Relaxed structures from a DFT study of MoH2Cp adsorbed on Mo(321)

They can include metastable forms and reference structures, such as a clean host or a free molecule. Learned potentials proposed many of the starting structures, and made any amorphous part.

A slab (C5H7Mo67), relaxed in rev-vdW-DF2 with the first 30 atoms held:
79
Lattice="9.9571 0 0 -1.9914 11.1768 0 0 0 25" pbc="T T F"
Mo 0 0 6
Mo 7.966 1.863 6
Mo 5.974 3.726 6
Mo 3.983 5.588 6
Mo 1.991 7.451 6
Mo 0 9.314 6
Mo 2.987 0.532 6.841
Mo 0.996 2.395 6.841
Mo 8.961 4.258 6.841
Mo 6.97 6.121 6.841
Mo 4.978 7.983 6.841
Mo 2.987 9.846 6.841
Mo 5.974 1.065 7.683
Mo 3.983 2.927 7.683
Mo 1.991 4.79 7.683
Mo 0 6.653 7.683
Mo 7.966 8.516 7.683
Mo 5.974 10.379 7.683
Mo 8.961 1.597 8.525
Mo 6.97 3.46 8.525
Mo 4.978 5.322 8.525
Mo 2.987 7.185 8.525
Mo 0.996 9.048 8.525
Mo -0.996 10.911 8.525
Mo 3.983 0.266 9.366
Mo 1.991 2.129 9.366
Mo 0 3.992 9.366
Mo 7.966 5.854 9.366
Mo 5.974 7.717 9.366
Mo 3.983 9.58 9.366
Mo 6.987 0.796 10.209
Mo 4.998 2.656 10.222
Mo 3.009 4.514 10.212
Mo 1.016 6.379 10.221
Mo -0.98 8.239 10.197
Mo 6.989 10.103 10.219
Mo 0.04 1.308 11.059
Mo 8 3.173 11.065
Mo 6.011 5.037 11.072
Mo 4.018 6.909 11.083
Mo 2.028 8.76 11.059
Mo 0.045 10.616 11.067
Mo 3.022 1.837 11.907
Mo 1.032 3.701 11.911
Mo -0.983 5.57 11.89
Mo 6.999 7.434 11.891
Mo 5.022 9.309 11.894
Mo 3.024 11.142 11.921
Mo -0.01 7.987 12.722
Mo 7.978 9.839 12.735
Mo 7.99 0.544 12.768
Mo 5.988 2.392 12.765
Mo 4.001 4.26 12.775
Mo 2.017 6.101 12.755
Mo 0.974 1.08 13.467
Mo 8.919 2.925 13.49
Mo 6.987 4.834 13.506
Mo 5.007 6.668 13.489
Mo 0.969 10.359 13.541
Mo 2.984 8.518 13.582
Mo 3.963 1.568 14.214
Mo 1.958 3.419 14.247
Mo 5.957 9.055 14.189
Mo 3.971 10.908 14.234
Mo 0.033 5.253 14.271
Mo 8.048 7.188 14.293
Mo 0.949 7.625 15.231
H 2.798 7.554 15.205
H 1.491 5.824 15.372
H -0.415 10.322 15.904
H 7.894 8.209 16.204
C -0.953 8.186 16.401
C -0.122 9.368 16.35
C 1.084 9.088 17.052
C -0.252 7.207 17.19
H 1.922 9.771 17.163
H -0.628 6.221 17.451
C 1.009 7.754 17.56
H 1.786 7.242 18.123

A slab (C5H7Mo67), relaxed in rev-vdW-DF2 with the first 30 atoms held:
79
Lattice="9.9571 0 0 -1.9914 11.1768 0 0 0 25" pbc="T T F"
Mo 0 0 6
Mo 7.966 1.863 6
Mo 5.974 3.726 6
Mo 3.983 5.588 6
Mo 1.991 7.451 6
Mo 0 9.314 6
Mo 2.987 0.532 6.841
Mo 0.996 2.395 6.841
Mo 8.961 4.258 6.841
Mo 6.97 6.121 6.841
Mo 4.978 7.983 6.841
Mo 2.987 9.846 6.841
Mo 5.974 1.065 7.683
Mo 3.983 2.927 7.683
Mo 1.991 4.79 7.683
Mo 0 6.653 7.683
Mo 7.966 8.516 7.683
Mo 5.974 10.379 7.683
Mo 8.961 1.597 8.525
Mo 6.97 3.46 8.525
Mo 4.978 5.322 8.525
Mo 2.987 7.185 8.525
Mo 0.996 9.048 8.525
Mo -0.996 10.911 8.525
Mo 3.983 0.266 9.366
Mo 1.991 2.129 9.366
Mo 0 3.992 9.366
Mo 7.966 5.854 9.366
Mo 5.974 7.717 9.366
Mo 3.983 9.58 9.366
Mo 6.992 0.792 10.222
Mo 5.002 2.647 10.222
Mo 3.008 4.512 10.199
Mo 1.009 6.381 10.217
Mo -0.978 8.247 10.212
Mo 6.99 10.109 10.219
Mo 0.044 1.305 11.074
Mo 8.003 3.178 11.078
Mo 6.017 5.024 11.078
Mo 4.019 6.901 11.058
Mo 2.03 8.762 11.055
Mo 0.037 10.623 11.069
Mo 3.014 1.837 11.917
Mo 1.007 3.711 11.869
Mo -0.952 5.578 11.899
Mo 7.009 7.421 11.918
Mo 5.018 9.289 11.905
Mo 3.028 11.151 11.912
Mo 3.959 4.266 12.683
Mo 1.994 6.12 12.735
Mo 7.999 0.525 12.78
Mo 6.019 2.359 12.812
Mo 0.021 7.999 12.775
Mo 7.991 9.84 12.767
Mo 1.015 1.097 13.504
Mo 8.991 2.942 13.48
Mo 4.933 6.669 13.541
Mo 2.965 8.523 13.481
Mo 0.957 10.365 13.501
Mo 6.95 4.786 13.578
Mo 2.045 3.5 14.248
Mo -0.01 5.329 14.203
Mo 7.945 7.179 14.227
Mo 5.953 9.034 14.222
Mo 4.042 1.496 14.281
Mo 3.951 10.842 14.25
H 6.469 3.213 14.659
H 5.862 5.551 14.992
Mo 4.78 3.967 15.175
H 1.862 3.831 16.424
C 2.976 3.838 16.558
H 3.458 1.627 16.775
C 3.807 2.669 16.802
H 3.386 6.024 16.9
C 3.73 4.994 16.959
C 5.049 3.13 17.352
C 4.998 4.547 17.446
H 5.894 2.5 17.617
H 5.806 5.188 17.79

A slab (C5H7Mo67), relaxed in rev-vdW-DF2 with the first 30 atoms held:
79
Lattice="9.9571 0 0 -1.9914 11.1768 0 0 0 25" pbc="T T F"
Mo 0 0 6
Mo 7.966 1.863 6
Mo 5.974 3.726 6
Mo 3.983 5.588 6
Mo 1.991 7.451 6
Mo 0 9.314 6
Mo 2.987 0.532 6.841
Mo 0.996 2.395 6.841
Mo 8.961 4.258 6.841
Mo 6.97 6.121 6.841
Mo 4.978 7.983 6.841
Mo 2.987 9.846 6.841
Mo 5.974 1.065 7.683
Mo 3.983 2.927 7.683
Mo 1.991 4.79 7.683
Mo 0 6.653 7.683
Mo 7.966 8.516 7.683
Mo 5.974 10.379 7.683
Mo 8.961 1.597 8.525
Mo 6.97 3.46 8.525
Mo 4.978 5.322 8.525
Mo 2.987 7.185 8.525
Mo 0.996 9.048 8.525
Mo -0.996 10.911 8.525
Mo 3.983 0.266 9.366
Mo 1.991 2.129 9.366
Mo 0 3.992 9.366
Mo 7.966 5.854 9.366
Mo 5.974 7.717 9.366
Mo 3.983 9.58 9.366
Mo 6.991 0.788 10.215
Mo 4.996 2.654 10.194
Mo 2.999 4.52 10.222
Mo 1.016 6.385 10.215
Mo -0.976 8.245 10.22
Mo 6.992 10.104 10.219
Mo 0.042 1.309 11.075
Mo 8.007 3.162 11.078
Mo 6.01 5.036 11.056
Mo 4.026 6.901 11.059
Mo 2.029 8.76 11.073
Mo 0.044 10.622 11.078
Mo 3.01 1.848 11.889
Mo 1.04 3.708 11.896
Mo -0.956 5.559 11.916
Mo 7.012 7.422 11.91
Mo 5.017 9.29 11.911
Mo 3.02 11.148 11.899
Mo 5.968 2.387 12.688
Mo 3.99 4.265 12.725
Mo 8.007 0.507 12.81
Mo 2.007 6.144 12.781
Mo 0.021 7.979 12.769
Mo 7.998 9.842 12.782
Mo 1.004 1.084 13.499
Mo 8.961 2.893 13.546
Mo 4.957 6.662 13.485
Mo 2.953 8.515 13.496
Mo 1.007 10.409 13.5
Mo 6.925 4.803 13.56
Mo 4.003 1.656 14.226
Mo 1.989 3.462 14.208
Mo -0.024 5.317 14.22
Mo 7.948 7.173 14.226
Mo 5.954 8.992 14.233
Mo 4.051 10.88 14.279
H 5.594 3.343 14.506
H 7.896 3.722 14.963
Mo 6.839 2.102 15.18
H 8.723 0.151 16.633
H 4.083 10.678 16.712
C 6.501 0.517 16.795
C 7.905 0.831 16.858
C 5.769 1.697 17.189
C 8.026 2.193 17.226
H 4.691 1.761 17.321
H 8.96 2.743 17.311
C 6.715 2.731 17.433
H 6.486 3.754 17.72

A slab (C5H7Mo67), relaxed in rev-vdW-DF2 with the first 30 atoms held:
79
Lattice="9.9571 0 0 -1.9914 11.1768 0 0 0 25" pbc="T T F"
Mo 0 0 6
Mo 7.966 1.863 6
Mo 5.974 3.726 6
Mo 3.983 5.588 6
Mo 1.991 7.451 6
Mo 0 9.314 6
Mo 2.987 0.532 6.841
Mo 0.996 2.395 6.841
Mo 8.961 4.258 6.841
Mo 6.97 6.121 6.841
Mo 4.978 7.983 6.841
Mo 2.987 9.846 6.841
Mo 5.974 1.065 7.683
Mo 3.983 2.927 7.683
Mo 1.991 4.79 7.683
Mo 0 6.653 7.683
Mo 7.966 8.516 7.683
Mo 5.974 10.379 7.683
Mo 8.961 1.597 8.525
Mo 6.97 3.46 8.525
Mo 4.978 5.322 8.525
Mo 2.987 7.185 8.525
Mo 0.996 9.048 8.525
Mo -0.996 10.911 8.525
Mo 3.983 0.266 9.366
Mo 1.991 2.129 9.366
Mo 0 3.992 9.366
Mo 7.966 5.854 9.366
Mo 5.974 7.717 9.366
Mo 3.983 9.58 9.366
Mo 6.987 0.795 10.218
Mo 4.999 2.655 10.221
Mo 3.009 4.513 10.222
Mo 1.018 6.375 10.203
Mo -0.983 8.243 10.218
Mo 6.985 10.11 10.21
Mo 0.038 1.308 11.07
Mo 8.006 3.171 11.071
Mo 6.009 5.039 11.077
Mo 4.022 6.898 11.081
Mo 2.028 8.762 11.062
Mo 0.037 10.626 11.059
Mo 3.031 1.833 11.906
Mo 1.027 3.702 11.912
Mo -0.978 5.58 11.882
Mo 7.018 7.437 11.895
Mo 5.017 9.282 11.912
Mo 3.026 11.15 11.905
Mo 1.966 6.143 12.712
Mo 0.005 7.985 12.742
Mo 7.984 0.528 12.768
Mo 5.988 2.385 12.786
Mo 4.023 4.239 12.809
Mo 7.974 9.848 12.77
Mo 0.955 1.068 13.5
Mo 8.957 2.951 13.498
Mo 7.002 4.806 13.482
Mo 0.967 10.403 13.469
Mo 4.958 6.667 13.569
Mo 2.939 8.498 13.564
Mo 3.94 1.553 14.247
Mo 2.007 3.392 14.234
Mo 7.975 7.161 14.215
Mo 5.959 9.036 14.223
Mo 3.971 10.875 14.205
Mo -0.002 5.363 14.261
H 4.376 5.078 14.672
Mo 2.847 6.056 15.183
H 1.437 4.731 15.469
H 2.456 8.858 16.346
C 2.681 7.834 16.649
H 4.934 7.784 16.683
C 3.987 7.273 16.842
C 1.724 6.856 17.065
H 0.644 6.989 17.08
C 3.829 5.954 17.361
C 2.442 5.702 17.512
H 4.633 5.256 17.581
H 1.999 4.779 17.877

A slab (C5H7Mo67), relaxed in rev-vdW-DF2 with the first 30 atoms held:
79
Lattice="9.9571 0 0 -1.9914 11.1768 0 0 0 25" pbc="T T F"
Mo 0 0 6
Mo 7.966 1.863 6
Mo 5.974 3.726 6
Mo 3.983 5.588 6
Mo 1.991 7.451 6
Mo 0 9.314 6
Mo 2.987 0.532 6.841
Mo 0.996 2.395 6.841
Mo 8.961 4.258 6.841
Mo 6.97 6.121 6.841
Mo 4.978 7.983 6.841
Mo 2.987 9.846 6.841
Mo 5.974 1.065 7.683
Mo 3.983 2.927 7.683
Mo 1.991 4.79 7.683
Mo 0 6.653 7.683
Mo 7.966 8.516 7.683
Mo 5.974 10.379 7.683
Mo 8.961 1.597 8.525
Mo 6.97 3.46 8.525
Mo 4.978 5.322 8.525
Mo 2.987 7.185 8.525
Mo 0.996 9.048 8.525
Mo -0.996 10.911 8.525
Mo 3.983 0.266 9.366
Mo 1.991 2.129 9.366
Mo 0 3.992 9.366
Mo 7.966 5.854 9.366
Mo 5.974 7.717 9.366
Mo 3.983 9.58 9.366
Mo 6.993 0.789 10.222
Mo 5.005 2.649 10.221
Mo 3.001 4.512 10.172
Mo 1.005 6.387 10.222
Mo -0.981 8.252 10.221
Mo 6.99 10.112 10.224
Mo 4.016 6.898 11.038
Mo 0.042 1.309 11.076
Mo 8.003 3.177 11.081
Mo 6.021 5.043 11.069
Mo 2.032 8.773 11.05
Mo 0.042 10.62 11.075
Mo 3.017 1.843 11.915
Mo 1.015 3.712 11.872
Mo -0.958 5.572 11.888
Mo 7.024 7.429 11.918
Mo 5.014 9.278 11.917
Mo 3.032 11.147 11.913
Mo 3.971 4.262 12.668
Mo 1.977 6.101 12.683
Mo 8.001 0.502 12.782
Mo 6.032 2.351 12.824
Mo 0.012 7.992 12.772
Mo 7.985 9.851 12.783
Mo 1.011 1.11 13.492
Mo 9.015 2.933 13.489
Mo 2.979 8.53 13.517
Mo 0.966 10.38 13.501
Mo 6.953 4.794 13.58
Mo 4.951 6.645 13.606
Mo -0.005 5.282 14.195
Mo 7.992 7.157 14.214
Mo 3.998 1.556 14.272
Mo 2.111 3.595 14.325
Mo 5.924 9.011 14.26
Mo 3.947 10.871 14.259
H 6.49 3.224 14.616
Mo 4.755 4.12 15.049
C 3.525 6.953 15.367
H 2.778 7.784 15.548
H 3.389 2.741 15.693
C 4.929 7.259 15.753
C 3.199 5.612 15.985
H 5.113 8.284 16.186
H 2.161 5.369 16.268
C 5.406 6.095 16.531
C 4.301 5.274 16.872
H 6.375 6.062 17.031
H 4.264 4.562 17.699

A slab (C5H7Mo67), relaxed in rev-vdW-DF2 with the first 30 atoms held:
79
Lattice="9.9571 0 0 -1.9914 11.1768 0 0 0 25" pbc="T T F"
Mo 0 0 6
Mo 7.966 1.863 6
Mo 5.974 3.726 6
Mo 3.983 5.588 6
Mo 1.991 7.451 6
Mo 0 9.314 6
Mo 2.987 0.532 6.841
Mo 0.996 2.395 6.841
Mo 8.961 4.258 6.841
Mo 6.97 6.121 6.841
Mo 4.978 7.983 6.841
Mo 2.987 9.846 6.841
Mo 5.974 1.065 7.683
Mo 3.983 2.927 7.683
Mo 1.991 4.79 7.683
Mo 0 6.653 7.683
Mo 7.966 8.516 7.683
Mo 5.974 10.379 7.683
Mo 8.961 1.597 8.525
Mo 6.97 3.46 8.525
Mo 4.978 5.322 8.525
Mo 2.987 7.185 8.525
Mo 0.996 9.048 8.525
Mo -0.996 10.911 8.525
Mo 3.983 0.266 9.366
Mo 1.991 2.129 9.366
Mo 0 3.992 9.366
Mo 7.966 5.854 9.366
Mo 5.974 7.717 9.366
Mo 3.983 9.58 9.366
Mo 6.993 0.796 10.209
Mo 4.994 2.652 10.211
Mo 3.004 4.515 10.217
Mo 1 6.39 10.195
Mo -0.974 8.242 10.215
Mo 6.995 10.115 10.213
Mo 0.044 1.308 11.066
Mo 8.003 3.165 11.064
Mo 6.01 5.041 11.069
Mo 4.02 6.904 11.074
Mo 2.018 8.746 11.067
Mo 0.045 10.61 11.069
Mo 3.023 1.844 11.912
Mo 1.005 3.693 11.886
Mo -0.978 5.588 11.874
Mo 7.015 7.453 11.884
Mo 5.024 9.287 11.902
Mo 3.025 11.136 11.902
Mo 1.998 6.069 12.7
Mo 7.987 0.524 12.757
Mo 6.004 2.372 12.755
Mo 4.048 4.2 12.791
Mo 0.027 7.976 12.837
Mo 7.989 9.861 12.757
Mo 0.971 1.068 13.503
Mo 8.986 2.941 13.49
Mo 7.004 4.794 13.47
Mo 1.003 10.459 13.518
Mo 4.944 6.653 13.551
Mo 2.952 8.478 13.613
Mo 7.815 7.195 14.224
Mo 5.951 9.043 14.239
Mo 3.991 10.897 14.208
Mo 3.978 1.545 14.263
Mo 2.047 3.394 14.316
Mo 0.033 5.358 14.255
H 4.541 5.091 14.611
C 1.017 8.629 15.005
Mo 2.806 5.849 15.066
C -0.054 7.54 15.231
H 0.652 9.621 15.43
H -0.938 8.01 15.768
C 2.234 8.138 15.78
H 2.502 4.192 15.967
C 0.629 6.49 16.088
H 2.924 8.882 16.196
C 1.876 7.006 16.624
H 0.017 5.82 16.716
H 2.2 6.879 17.659
